Relaxed structures from a DFT study of the aqueous equilibrium [Ru(H2O)6]³⁺ + C3H6NO3⁻ ⇌ [Ru(C3H6NO3)(H2O)4]²⁺ + 2 H2O; ligand, in any protonation state: L-serinate

They can include metastable forms and fragments. Learned potentials proposed many of the starting structures.

A dissolved species (3 C, 14 H, 1 N, 7 O and 1 Ru atoms, charge +2, doublet), relaxed in B3LYP-D4 in a continuum of water:
26
pbc="F F F"
Ru -0.158 -1.029 -0.299
N -0.243 0.365 1.231
C -0.631 1.704 0.69
C 0.536 2.684 0.679
O 1.534 2.243 -0.248
C -1.238 1.556 -0.713
O -1.083 0.392 -1.301
O -1.814 2.489 -1.253
H -0.934 0.073 1.93
H 0.647 0.427 1.737
H -1.407 2.141 1.333
H 0.16 3.675 0.385
H 0.958 2.749 1.695
O -1.978 -1.825 0.244
O -0.089 -2.338 -1.996
O 1.659 -0.293 -0.82
O 0.786 -2.541 0.781
H 1.763 0.695 -0.656
H -2.276 -1.772 1.169
H 1.254 -3.225 0.27
H -0.163 -3.285 -1.785
H 2.338 2.774 -0.142
H -2.154 -2.733 -0.061
H 1.375 -2.275 1.508
H -0.788 -2.161 -2.649
H 1.945 -0.491 -1.729

A dissolved species (3 C, 14 H, 1 N, 7 O and 1 Ru atoms, charge +2, doublet), relaxed in B3LYP-D4 in a continuum of water:
26
pbc="F F F"
Ru 0.261 -1.075 -0.209
N -0.787 0.261 0.969
C -1.391 1.345 0.135
C -0.697 2.684 0.349
O 0.662 2.6 -0.088
C -1.393 0.937 -1.346
O -0.706 -0.13 -1.663
O -2.004 1.598 -2.176
H -0.184 0.661 1.696
H -1.529 -0.234 1.474
H -2.441 1.481 0.431
H -0.741 2.942 1.419
H -1.234 3.455 -0.225
O 1.77 0.269 -0.379
O 1.249 -2.074 1.34
O -1.255 -2.454 -0.112
O 1.261 -2.43 -1.531
H 1.147 3.394 0.183
H 2.634 0.05 0.008
H 1.522 1.222 -0.181
H 2.048 -2.579 1.106
H 1.466 -1.557 2.135
H -2.095 -2.255 0.337
H -1.014 -3.372 0.102
H 1.257 -2.142 -2.46
H 2.195 -2.598 -1.315

A dissolved species (3 C, 14 H, 1 N, 7 O and 1 Ru atoms, charge +2, doublet), relaxed in B3LYP-D4 in a continuum of water:
26
pbc="F F F"
Ru -1.126 -0.036 0.026
N 0.653 -0.587 0.919
C 1.633 0.542 0.895
C 2.784 0.275 -0.067
O 2.284 0.177 -1.404
C 0.917 1.862 0.573
O -0.33 1.775 0.185
O 1.503 2.933 0.672
H 0.479 -0.865 1.891
H 1.052 -1.418 0.468
H 2.075 0.655 1.895
H 3.282 -0.664 0.226
H 3.507 1.1 0.011
O -1.956 -1.951 -0.117
O -2.042 0.213 1.843
O -2.942 0.674 -0.858
O -0.258 -0.233 -1.795
H 2.984 -0.144 -1.994
H -2.689 -2.07 -0.747
H -1.34 -2.69 -0.259
H -1.548 0.131 2.678
H -2.911 -0.209 1.969
H -2.861 1.559 -1.253
H -3.304 0.108 -1.563
H -0.592 -0.921 -2.395
H 0.746 -0.216 -1.801

A dissolved species (3 C, 14 H, 1 N, 7 O and 1 Ru atoms, charge +2, doublet), relaxed in B3LYP-D4 in a continuum of water:
26
pbc="F F F"
Ru 0.128 1.095 0.112
N -1.184 -0.496 0.327
C -0.454 -1.705 0.819
C -0.301 -2.767 -0.264
O 0.55 -2.278 -1.306
C 0.912 -1.306 1.394
O 1.325 -0.086 1.138
O 1.581 -2.101 2.038
H -1.67 -0.706 -0.552
H -1.922 -0.254 0.995
H -1.029 -2.164 1.636
H -1.297 -3.014 -0.665
H 0.136 -3.67 0.188
O -1.166 2.353 -0.931
O -0.506 1.958 1.87
O 1.57 2.675 -0.009
O 0.743 0.291 -1.646
H -1.835 1.936 -1.502
H 1.616 0.588 -1.958
H -0.382 2.922 1.937
H 2.476 2.391 0.205
H 0.518 -2.88 -2.066
H 0.723 -0.717 -1.66
H -1.389 1.755 2.225
H 1.629 3.099 -0.882
H -0.771 3.081 -1.443

A dissolved species (3 C, 14 H, 1 N, 7 O and 1 Ru atoms, charge +2, doublet), relaxed in B3LYP-D4 in a continuum of water:
26
pbc="F F F"
Ru 0.23 1.084 0.138
N -1.111 -0.469 0.381
C -0.417 -1.705 0.856
C -0.353 -2.774 -0.228
O 0.441 -2.304 -1.322
C 0.981 -1.357 1.388
O 1.417 -0.148 1.144
O 1.646 -2.187 1.993
H -1.617 -0.657 -0.492
H -1.832 -0.202 1.059
H -0.983 -2.135 1.694
H -1.377 -3.001 -0.566
H 0.09 -3.686 0.201
O -1.036 2.37 -0.918
O -0.369 1.955 1.895
O 1.724 2.614 0.002
O 0.892 0.244 -1.588
H -0.612 3.014 -1.513
H 0.688 -0.734 -1.688
H -0.558 2.91 1.884
H 2.457 2.394 -0.598
H 0.37 -2.918 -2.069
H 0.721 0.714 -2.422
H -1.022 1.529 2.477
H 1.398 3.482 -0.292
H -1.766 1.966 -1.417

A dissolved species with 12 outer waters (3 C, 38 H, 1 N, 19 O and 1 Ru atoms, charge +2, doublet), relaxed in B3LYP-D4 in a continuum of water:
62
pbc="F F F"
Ru -0.768 0.242 -0.456
N -0.866 1.592 1.124
C -1.609 2.815 0.702
C -0.681 4.034 0.584
O 0.469 3.781 -0.216
C -2.399 2.561 -0.588
O -2.181 1.427 -1.208
O -3.198 3.391 -1.005
H -1.355 1.163 1.916
H 0.068 1.837 1.467
H -2.36 3.064 1.465
H -1.255 4.864 0.147
H -0.365 4.328 1.597
O -2.135 -0.951 0.411
O -0.804 -0.992 -2.227
O 0.676 1.416 -1.324
O 0.699 -0.914 0.471
H 0.613 2.383 -1.061
H -2.484 -0.757 1.325
H 0.822 -1.884 0.225
H -0.787 -1.978 -2.072
H 1.25 3.633 0.393
H -2.721 -1.566 -0.136
H 1.587 -0.465 0.489
H -1.679 -0.834 -2.663
H 0.742 1.311 -2.32
O -3.336 -0.342 -2.959
H -3.639 -0.077 -3.84
H -3.188 0.486 -2.452
O 4.587 4.932 1.363
H 4.849 5.157 0.456
H 5.396 4.58 1.768
O 2.423 3.206 1.475
H 3.218 3.786 1.423
H 2.712 2.324 1.16
O 0.666 0.718 -3.852
H 0.245 -0.106 -3.526
H 1.523 0.447 -4.215
O -3.491 -2.516 -1.16
H -3.61 -1.87 -1.887
H -2.716 -3.055 -1.432
O -2.548 -0.284 2.918
H -1.71 -0.716 3.215
H -3.253 -0.623 3.49
O 0.899 -3.496 0.111
H 1.798 -3.852 -0.098
H 0.663 -3.813 1.02
O -0.988 -3.617 -1.769
H -0.748 -4.222 -2.488
H -0.288 -3.719 -1.07
O 0.082 -4.094 2.639
H 0.725 -4.54 3.211
H 0.05 -3.162 2.961
O 2.834 0.67 0.298
H 2.388 1.003 -0.507
H 3.704 0.35 0.01
O -0.056 -1.372 3.154
H 0.251 -1.113 2.256
H 0.59 -0.992 3.769
O 3.399 -4.45 -0.475
H 3.907 -3.844 -1.037
H 3.381 -5.284 -0.972
